Relaxed structures from a DFT study of the gas-phase abstraction Ru(cymene)(tmm) + CH3 → Ru(cyclo[C(C(CH3)2)CHCHC(CH3)CHCH])(tmm) + CH4; cymene: p-cymene, tmm: trimethylenemethane

They can include metastable forms and fragments. Learned potentials proposed many of the starting structures.

A free molecule (14 C, 20 H and 1 Ru atoms, singlet), relaxed in ωB97X-D3(BJ):
35
pbc="F F F"
Ru -0.267 0.374 -0.841
C -0.692 1.241 -2.773
H -0.273 2.238 -2.941
H -1.716 1.096 -3.131
C 0.2 0.115 -2.791
C -0.42 -1.12 -2.394
H -1.436 -1.327 -2.746
H 0.217 -2.001 -2.263
C 1.458 0.362 -2.138
H 1.938 1.335 -2.29
H 2.143 -0.48 -1.996
C -2.889 2.314 -0.065
H -3.633 1.737 -0.633
H -3.392 2.769 0.803
H -2.516 3.122 -0.71
C -1.756 1.43 0.387
C -1.943 0.039 0.559
H -2.912 -0.41 0.339
C -0.835 -0.798 0.911
H -0.987 -1.877 0.944
C 0.453 -0.265 1.153
C 1.645 -1.121 1.541
H 2.534 -0.604 1.142
C 1.773 -1.183 3.069
H 1.839 -0.175 3.507
H 2.672 -1.746 3.367
H 0.895 -1.684 3.509
C 1.611 -2.52 0.925
H 0.805 -3.136 1.357
H 2.559 -3.046 1.118
H 1.455 -2.465 -0.163
C 0.614 1.151 0.998
H 1.612 1.582 1.106
C -0.463 1.993 0.648
H -0.295 3.06 0.496

A free molecule (14 C, 19 H and 1 Ru atoms, doublet), relaxed in ωB97X-D3(BJ):
34
pbc="F F F"
Ru 0.226 0.123 0.78
C 0.96 0.291 2.796
H 1.524 1.204 3.012
H 0.255 -0.02 3.575
C 1.59 -0.728 2
C 2.354 -0.204 0.901
H 2.959 0.692 1.069
H 2.755 -0.909 0.165
C 0.702 -1.798 1.634
H 1.058 -2.546 0.917
H -0.004 -2.168 2.384
C -1.645 2.622 1.997
H -2.002 2.035 2.855
H -0.773 3.208 2.32
H -2.443 3.324 1.703
C -1.288 1.722 0.844
C -0.279 2.103 -0.086
H 0.26 3.041 0.052
C 0.117 1.207 -1.11
H 0.965 1.484 -1.735
C -0.551 -0.048 -1.347
C -0.127 -0.958 -2.373
C 1.04 -0.605 -3.248
H 1.975 -0.522 -2.661
H 1.203 -1.368 -4.022
H 0.901 0.364 -3.759
C -0.746 -2.322 -2.462
H -0.371 -2.874 -3.336
H -0.521 -2.929 -1.563
H -1.847 -2.277 -2.544
C -1.551 -0.402 -0.372
H -2.011 -1.388 -0.417
C -1.961 0.481 0.658
H -2.722 0.165 1.373

The reactants' complex (15 C, 23 H and 1 Ru atoms, doublet), relaxed in ωB97X-D3(BJ):
39
pbc="F F F"
Ru -0.125 0.082 1.118
C 1.67 -1.095 1.358
H 2.602 -0.526 1.427
H 1.723 -2.006 0.751
C 0.786 -1.086 2.493
C 0.671 0.201 3.122
H 1.576 0.808 3.231
H -0.077 0.328 3.912
C -0.476 -1.726 2.247
H -1.254 -1.654 3.014
H -0.482 -2.653 1.663
C -1.443 2.991 2.134
H -1.919 3.903 1.737
H -2.111 2.555 2.89
H -0.505 3.28 2.628
C -1.178 2.011 1.022
C 0.025 2.107 0.247
H 0.761 2.878 0.48
C 0.305 1.143 -0.745
H 1.265 1.174 -1.265
C -0.607 0.078 -1.046
C -0.26 -0.923 -2.132
H 0.841 -0.961 -2.17
C -0.765 -0.419 -3.491
H -0.465 -1.102 -4.302
H -1.865 -0.348 -3.494
H -0.363 0.581 -3.72
C -0.764 -2.336 -1.836
H -0.446 -2.664 -0.835
H -1.864 -2.395 -1.884
H -0.369 -3.046 -2.58
C -1.797 0.011 -0.284
H -2.484 -0.823 -0.428
C -2.102 0.982 0.723
H -3.009 0.877 1.32
C 3.618 -0.054 -1.828
H 3.606 -0.44 -2.85
H 4.112 0.896 -1.612
H 3.17 -0.63 -1.017
